Relaxed crystal structures

C4H8N2S2 (C2/c), relaxed in r2SCAN+D4:
{"group": "C2/c", "cell": {"a": 12.133, "b": 4.772, "c": 10.63, "beta": 101.74}, "sites": [["C", "8f", 0.0886, 0.1227, 0.4032], ["C", "8f", 0.0909, 0.3553, 0.1822], ["H", "8f", 0.0446, 0.4475, 0.6611], ["H", "8f", 0.0764, 0.1908, 0.497], ["H", "8f", 0.1288, 0.0822, 0.9091], ["H", "8f", 0.1408, 0.3135, 0.1099], ["N", "8f", 0.0155, 0.1127, 0.1886], ["S", "8f", 0.1817, 0.3762, 0.3399]]}

CN2S2Cl2 (Cmme), relaxed in r2SCAN+D4:
{"group": "Cmme", "cell": {"a": 6.728, "b": 8.521, "c": 9.895}, "sites": [["C", "4g", 0, 0.25, 0.1304], ["N", "8m", 0, 0.1138, 0.1968], ["S", "8m", 0, 0.1308, 0.3568], ["Cl", "4g", 0, 0.25, 0.6315], ["Cl", "4g", 0, 0.25, 0.9587]]}

CN2S2Cl2 (Pbcm), relaxed in r2SCAN+D4:
{"group": "Pbcm", "cell": {"a": 10.034, "b": 8.664, "c": 6.19}, "sites": [["C", "4d", 0.1288, 0.086, 0.25], ["N", "4d", 0.1895, 0.9478, 0.25], ["N", "4d", 0.1979, 0.2158, 0.25], ["S", "4d", 0.3464, 0.9558, 0.25], ["S", "4d", 0.3568, 0.1917, 0.25], ["Cl", "4d", 0.0403, 0.593, 0.25], ["Cl", "4d", 0.3746, 0.5745, 0.25]]}

CN2S2Cl2 (Pbca), relaxed in r2SCAN+D4:
{"group": "Pbca", "cell": {"a": 6.316, "b": 20.089, "c": 8.565}, "sites": [["C", "8c", 0.1947, 0.1829, 0.0819], ["N", "8c", 0.1659, 0.1477, 0.2103], ["N", "8c", 0.2353, 0.1535, 0.9442], ["S", "8c", 0.1912, 0.0687, 0.1858], ["S", "8c", 0.2418, 0.5755, 0.9524], ["Cl", "8c", 0.1867, 0.2327, 0.5903], ["Cl", "8c", 0.21, 0.0642, 0.572]]}

CN2S2Cl2 (Pbca), relaxed in rev-vdW-DF2:
{"group": "Pbca", "cell": {"a": 6.184, "b": 20.148, "c": 8.577}, "sites": [["C", "8c", 0.2217, 0.1858, 0.089], ["N", "8c", 0.2066, 0.1513, 0.2204], ["N", "8c", 0.2423, 0.1558, 0.9491], ["S", "8c", 0.2195, 0.0716, 0.1971], ["S", "8c", 0.2436, 0.5772, 0.9562], ["Cl", "8c", 0.2185, 0.2294, 0.5961], ["Cl", "8c", 0.2244, 0.0623, 0.5777]]}

C2NS2Br3 (P-1), relaxed in r2SCAN+D4:
{"group": "P-1", "cell": {"a": 5.393, "b": 7.402, "c": 10.44, "alpha": 92.56, "beta": 73.61, "gamma": 109.24}, "sites": [["S", "2i", 0.3179, 0.6847, 0.0813], ["S", "2i", 0.1317, 0.8931, 0.1321], ["N", "2i", 0.1235, 0.8943, 0.287], ["C", "2i", 0.3402, 0.6633, 0.2367], ["C", "2i", 0.2266, 0.7797, 0.3299], ["Br", "2i", 0.2148, 0.7746, 0.511], ["Br", "2i", 0.5003, 0.4917, 0.2712], ["Br", "2i", 0.1424, 0.8136, 0.8361]]}
